Relaxed structures: amorphous Si39Y39Ta22 oxynitride with 23% N

A learned potential made each cell by melting and quenching, and set its density. DFT then relaxed only the atoms.

A cell of the glass (N11O37Si11Ta6Y11), relaxed in r2SCAN:
76
Lattice="10.0892 0 0 0 10.0892 0 0 0 10.0892" pbc="T T T"
Si 0.616 5.237 0.145
O 7.6 9.555 0.113
Y 3.005 3.544 0.356
O 0.988 2.119 0.816
O 3.143 9.225 0.756
Y 5.392 8.747 0.867
O 5.803 1.096 1.243
N 1.3 4.607 1.607
O 9.719 8.575 1.578
O 4.556 4.051 1.818
Ta 6.131 5.16 1.944
O 5.132 6.754 1.894
Y 8.703 0.336 2.009
O 3.122 2.156 2.304
Y 1.648 8.597 2.416
Ta 5.14 2.21 2.602
O 7.693 6.171 2.572
Ta 1.214 2.326 2.701
O 0.691 0.503 2.796
N 6.727 3.456 2.996
O 9.289 2.592 3.067
Si 1.438 5.344 3.146
N 2.65 6.528 3.227
O 0.11 6.316 3.398
O 5.262 8.691 3.567
O 7.595 9.886 3.811
Si 8.652 6.176 3.866
Si 8.12 3.255 4.005
Ta 4.244 7 4.068
N 5.216 1.306 4.218
N 1.47 3.951 4.159
O 5.296 5.425 4.187
O 2.653 9.133 4.326
Si 6.032 9.917 4.391
O 1.827 1.564 4.78
N 8.352 4.804 4.844
O 8.399 7.261 5.077
N 7.738 2.322 5.37
Si 2.068 0.007 5.475
Si 1.573 3.004 5.527
Y 5.954 3.853 5.819
O 3.886 6.947 5.931
Y 8.589 9.377 5.948
O 0.581 9.623 5.907
O 6.271 9.43 5.952
O 0.269 2.765 6.545
O 2.866 3.213 6.552
Si 8.659 2.615 6.711
Ta 8.587 5.913 6.709
N 3.075 0.377 6.846
O 0.291 5.872 6.826
Si 3.618 1.906 7.348
O 6.1 5.673 7.32
Y 5.106 8.199 7.321
O 5.18 2.359 7.455
O 8.559 1.23 7.642
N 8.162 4.021 7.623
O 8.328 7.643 7.579
Y 2.273 6.031 7.833
O 2.997 8.056 8.201
O 2.953 1.821 8.902
Y 0.358 1.975 8.92
O 4.004 5.088 8.927
Si 5.553 5.636 8.899
O 4.94 9.844 8.939
Ta 2.795 9.715 8.999
Y 6.685 1.194 9.118
O 1.31 4.216 9.084
O 0.92 9.89 9.089
O 5.618 7.229 9.284
Si 8.054 4.209 9.426
Y 9.239 7.862 9.726
O 1.218 6.715 9.778
O 8.362 2.654 9.915
N 9.073 5.463 9.898
N 6.489 4.713 10.016

A cell of the glass (N12O40Si12Ta7Y11), relaxed in r2SCAN:
82
Lattice="10.3366 0 0 0 10.3366 0 0 0 10.3366" pbc="T T T"
O 1.815 6.431 0.005
Y 4.027 6.695 0.103
O 10.089 1.194 0.158
Si 7.179 8.834 0.161
O 4.13 2.249 0.362
Y 4.52 0.087 0.741
Ta 9.169 2.804 0.76
N 4.998 4.745 1.043
O 9.557 6.752 1.141
O 7.804 4.316 1.3
N 0.646 9.308 1.43
O 7.812 1.568 1.496
Ta 0.887 7.3 1.465
O 6.604 9.039 1.658
Si 6.364 4.632 2.032
O 3.251 7.758 2.017
O 2.562 0.88 2.088
N 9.962 3.235 2.463
O 5.21 1.004 2.554
Si 1.384 10.282 2.606
Y 3.795 2.717 2.709
Y 9.057 5.587 3.008
O 6.65 5.948 2.961
Ta 6.884 1.665 3.114
N 0.97 6.341 3.096
N 6.095 3.426 3.272
O 0.312 0.739 3.589
Y 6.62 8.134 3.583
Si 3.236 8.193 3.585
Si 10.024 2.294 3.837
O 1.956 9.25 3.808
O 2.77 4.346 3.861
O 4.559 9.007 3.97
O 8.571 7.523 4.058
Si 2.062 5.752 4.2
N 8.45 1.985 4.468
O 6.596 0.294 4.555
N 3.193 6.936 4.728
O 3.903 2.058 4.863
O 0.634 2.798 5.076
O 8.626 5.038 5.242
Y 6.445 4.587 5.309
Y 4.417 0.127 5.594
O 6.078 6.851 5.585
O 1.287 5.412 5.672
Y 0.46 10.096 5.793
Y 2.686 3.375 5.934
O 8.585 9.539 5.971
Ta 7.87 0.92 6.081
Y 8.483 7.19 6.149
O 4.386 4.881 6.337
O 0.314 7.865 6.265
Ta 4.313 6.817 6.464
Y 9.645 3.635 6.706
N 2.397 0.002 6.835
Si 1.101 6.594 6.826
O 9.535 1.37 6.875
O 7.275 2.966 6.852
O 6.239 0.335 7.089
N 4.544 8.702 7.225
N 2.52 7.006 7.6
O 1.399 3.521 7.764
O 7.11 8.061 7.784
N 7.483 5.372 7.887
O 0.15 5.788 7.915
Si 5.963 9.309 7.98
Ta 2.534 8.973 8.153
Si 7.181 3.761 8.344
O 5.11 6.474 8.505
Si 6.726 6.648 8.645
O 5.727 3.443 8.981
O 0.767 9.386 9.041
O 8.421 3.149 9.185
Ta 1.411 4.796 9.151
O 3.308 4.492 9.469
N 6.067 9.71 9.581
O 3.398 8.962 9.831
Si 4.598 3.669 10.12
O 6.949 7.185 10.183
O 8.726 9.246 10.221
O 0.353 3.973 10.324
Si 10.209 9.909 10.325

A cell of the glass (N12O39Si12Ta6Y12), relaxed in r2SCAN:
81
Lattice="10.3113 0 0 0 10.3113 0 0 0 10.3113" pbc="T T T"
Ta 5.855 4.566 0.065
O 1.067 8.662 0.25
O 8.284 8.151 0.438
O 2.446 1.806 0.485
N 7.228 3.225 0.571
Si 0.993 2.478 0.838
N 4.902 0.826 0.941
Ta 5.224 7.667 0.857
N 6.444 6.065 0.952
O 4.403 3.61 1.138
O 1.268 4.102 1.05
Si 3.819 2.092 1.309
Ta 6.84 1.512 1.424
O 9.587 5.732 1.386
O 3.476 8.418 1.447
Si 1.849 8.349 1.604
Si 0.763 5.404 1.923
O 1.639 6.75 2.001
O 0.237 1.9 2.115
Y 8.07 7.324 2.432
N 8.27 0.779 2.518
N 5.932 8.365 2.515
Y 8.652 3.682 2.574
O 1.66 9.539 2.738
O 3.452 1.909 2.88
N 6.387 2.43 3.12
O 9.662 8.668 3.161
Y 3.888 10.011 3.175
Ta 9.962 0.166 3.323
O 0.578 4.796 3.432
O 7.877 5.368 3.594
Y 4.459 3.645 3.836
Si 5.89 8.426 4.263
Ta 7.238 1.224 4.506
O 8.88 2.744 4.518
O 4.324 8.02 4.579
N 5.894 10.15 4.596
N 0.719 1.218 4.838
O 2.886 4.986 4.847
Si 1.281 5.104 4.91
N 7.179 7.54 4.913
O 8.766 0.022 4.952
O 5.655 5.173 4.997
Si 7.133 5.838 4.965
O 3.138 10.249 5.414
O 0.887 6.545 5.501
Si 10.076 2.448 5.566
O 4.346 2.719 5.767
O 0.661 3.867 5.83
Y 2.641 7.793 5.929
Si 1.711 0.503 6.003
O 6.867 1.91 6.248
O 7.95 5.251 6.249
Y 8.823 8.632 6.408
Y 4.907 0.797 6.617
O 1.119 9.375 6.603
Y 4.597 4.544 6.85
O 9.553 2.233 7.09
O 1.872 1.489 7.296
O 7.167 9.606 7.449
O 3.513 6.572 7.52
Si 7.853 5.398 7.88
Y 0.839 3.617 8.156
O 8.1 6.974 8.174
Y 7.681 2.353 8.372
N 6.402 4.594 8.434
O 3.091 4.223 8.467
O 9.112 4.582 8.535
N 9.589 9.095 8.556
O 5.537 1.276 8.691
Si 2.987 5.821 8.895
O 3.445 10.054 8.886
Y 1.201 10.309 8.915
O 1.394 5.989 9.083
Ta 7.813 9.308 9.244
Si 4.835 0.097 9.631
O 0.264 2.163 9.733
Y 9.87 7.069 9.651
N 5.74 8.938 9.847
O 7.818 0.74 10.002
O 4.059 6.122 10.105

A cell of the glass (N11O37Si11Ta6Y11), relaxed in r2SCAN:
76
Lattice="10.0892 0 0 0 10.0892 0 0 0 10.0892" pbc="T T T"
Y 1.833 7.696 0.176
O 4.265 2.064 0.398
Si 9.795 3.102 0.388
Y 8.281 5.894 0.414
O 6.837 7.606 0.778
Si 3.927 0.528 0.858
Si 5.234 7.79 1.113
O 1.034 3.516 1.248
O 0.446 9.178 1.173
N 5.352 9.604 1.192
O 8.026 0.007 1.321
Si 9.677 0.451 1.271
O 0.304 6.089 1.34
O 8.501 3.579 1.372
O 5.701 3.706 2.086
Si 1.074 4.912 2.163
O 3.192 0.793 2.291
O 2.486 7.772 2.347
Si 6.689 9.865 2.282
N 2.738 5.07 2.473
N 4.977 7.016 2.636
O 0.037 1.076 2.718
Y 3.692 2.989 2.72
Ta 7.328 4.055 2.804
N 7.581 5.923 2.843
Si 3.36 6.55 3.014
Y 1.693 9.571 3.23
O 6.669 1.067 3.326
O 0.198 4.534 3.533
Si 6.433 7.045 3.548
N 6.904 8.746 3.618
O 2.246 2.704 4.47
Si 7.124 0.087 4.641
Y 0.097 2.401 4.601
O 7.719 3.779 4.638
O 4.847 3.867 4.667
O 3.111 6.495 4.656
O 0.64 8.377 4.917
O 6.205 6.336 5.005
O 3.087 9.241 5.048
Y 9.266 5.68 5.115
N 8.64 0.517 5.234
Y 2.911 4.375 5.67
O 6.037 0.315 5.852
Ta 6.08 4.583 5.91
Ta 2.374 7.86 5.982
O 8.646 7.711 6.229
O 9.822 3.78 6.35
O 1.134 5.932 6.324
Ta 9.732 9.435 6.336
O 0.571 1.181 6.61
O 6.602 2.817 6.877
O 7.728 5.459 6.894
Si 5.821 1.343 7.065
N 4.75 4.838 7.25
O 3.611 7.309 7.269
O 4.287 1.661 7.413
O 1.421 8.959 7.374
Si 7.821 6.998 7.462
Y 8.84 2.078 7.758
O 2.1 3.396 7.786
Ta 0.793 4.718 7.941
N 6.363 7.736 7.883
Y 2.284 0.975 8.012
O 8.859 9.825 7.968
O 6.57 1.087 8.511
Ta 4.988 6.567 8.452
O 8.743 7.145 8.798
Y 5.303 3.313 9.034
O 1.623 5.955 8.993
N 9.444 4.021 9.09
Y 7.313 9.223 9.347
O 6.174 5.22 9.468
O 2.943 9.934 9.844
N 9.771 1.494 10.01
N 4.154 7.285 10.03

A cell of the glass (N12O38Si11Ta7Y11), relaxed in r2SCAN:
79
Lattice="10.2116 0 0 0 10.2116 0 0 0 10.2116" pbc="T T T"
O 4.832 8.017 0.028
Ta 7.738 5.178 0.344
O 9.697 5.781 0.353
O 9.499 1.417 0.603
O 1.894 5.096 0.803
Y 3.969 5.875 0.829
Y 6.797 8.685 0.766
O 3.966 3.155 0.887
N 6.54 1.117 1.144
O 6.003 4.793 1.125
O 3.103 0.498 1.264
Y 0.812 0.276 1.719
O 8.461 3.849 1.712
Si 3.195 2.057 1.763
Ta 8.048 1.911 1.875
O 7.906 7.132 1.933
O 0.453 8.386 2.149
O 1.64 2.37 2.186
Y 0.468 4.378 2.31
O 5.934 8.828 2.758
O 8.991 0.45 2.905
O 4.689 6.39 2.93
Ta 9.298 7.615 3.08
O 3.953 2.085 3.239
Y 5.499 4.189 3.368
Y 5.51 0.591 3.561
N 6.971 2.368 3.581
O 10.006 6.048 3.649
Si 5.248 7.694 3.726
O 9.827 3.049 3.962
O 1.891 4.543 3.956
O 0.958 0.418 4.358
O 4.068 8.62 4.384
Si 9.541 0.202 4.467
Y 2.062 2.529 4.627
O 7.268 4.824 4.638
O 6.444 7.261 4.745
N 9.099 8.781 4.707
Ta 8.25 2.98 4.899
O 4.441 3.964 5.18
N 8.601 1.111 5.546
Y 0.955 5.53 5.647
O 5.839 0.441 5.697
Si 7.169 6.108 5.714
Y 2.743 9.153 5.913
O 0.931 7.831 6.185
Si 9.497 8.05 6.245
O 3.033 1.201 6.341
O 0.946 3.413 6.349
N 8.686 6.586 6.301
Si 4.42 4.706 6.611
O 8.009 3.563 6.718
Ta 7.296 0.113 6.759
N 2.94 5.567 6.754
N 5.849 5.778 6.85
O 9.245 9.347 7.329
O 4.53 3.284 7.618
O 6.645 8.661 7.577
Si 3.521 1.956 7.699
N 3.837 8.102 7.653
Si 0.867 3.206 7.953
Si 8.206 2.79 8.118
Si 2.998 6.618 8.074
N 7.326 1.294 8.223
Ta 5.643 7.214 8.215
N 9.781 2.201 8.315
O 2.218 2.51 8.5
O 0.699 4.701 8.577
O 4.258 0.955 8.74
O 4.283 5.817 8.918
Ta 9.588 0.298 9.053
N 7.56 3.815 9.301
N 1.883 7.057 9.272
O 7.003 6.73 9.587
Y 3.217 9.314 9.584
O 1.078 10.028 9.581
Y 5.646 2.533 9.744
Si 0.959 5.756 9.819
O 8.571 9.363 10.035

A cell of the glass (N11O37Si11Ta6Y11), relaxed in r2SCAN:
76
Lattice="10.0892 0 0 0 10.0892 0 0 0 10.0892" pbc="T T T"
O 1.495 1.069 0.251
Y 8.18 5.978 0.254
O 1.514 3.887 0.361
Y 2.612 6.465 0.52
O 5.654 2.907 0.636
Y 3.275 2.614 0.828
O 8.932 3.723 0.774
Si 5.689 4.541 0.948
O 5.104 9.214 0.931
O 9.222 0.571 1.051
O 8.347 8.092 1.175
O 2.603 8.511 1.269
N 4.103 4.882 1.423
O 0.496 6.086 1.566
Y 7.459 1.827 1.88
Ta 0.39 4.152 1.895
Si 3.855 9.321 1.985
O 3.137 0.728 2.119
O 6.881 4.888 2.057
Ta 0.861 0.65 2.159
N 0.082 2.279 2.655
Si 8.478 8.648 2.747
O 2.256 3.794 2.948
O 0.013 9.06 2.876
O 7.472 9.905 3.017
Si 3.542 4.865 3.062
O 5.832 1.766 3.515
N 2.952 6.381 3.467
N 4.584 8.784 3.459
O 9.858 4.799 3.693
Y 0.721 6.974 3.907
N 8.34 7.379 3.88
O 4.713 4.212 4.036
O 1.456 0.823 4.189
Y 7.646 5.153 4.228
Si 3.713 7.601 4.395
Ta 5.697 0.123 4.511
O 2.348 8.521 4.797
Y 0.662 2.859 4.869
Si 2.388 0.039 5.312
N 3.985 0.692 5.313
O 8.351 3.336 5.279
Ta 4.656 2.772 5.374
Si 7.882 7.844 5.495
O 6.713 8.952 5.535
O 4.43 7.07 5.729
N 2.818 3.085 5.935
O 0.669 6.119 6.011
O 9.205 1.134 6.053
N 6.302 1.556 6.108
O 7.303 6.433 6.103
O 9.242 8.538 6.146
Si 7.887 2.166 6.323
N 1.495 0 6.773
O 5.279 3.887 6.835
Si 9.884 9.898 6.835
Y 5.272 6.129 7.451
Si 2.659 3.525 7.558
O 0.97 3.581 7.723
Ta 0.891 5.761 7.768
O 7.995 2.571 7.904
O 2.874 5.14 7.953
Y 5.731 1.957 8.41
N 9.536 9.96 8.505
O 9.343 5.564 8.61
O 4.454 0.001 8.716
O 3.472 2.645 8.671
O 1.432 7.285 8.782
N 6.779 8.38 8.948
Y 2.189 9.472 8.853
O 4.162 7.522 9.122
Y 9.831 2.33 9.247
Si 5.188 8.78 9.418
O 6.184 5.297 9.662
Ta 8.146 9.476 9.739
O 7.086 0.931 9.925
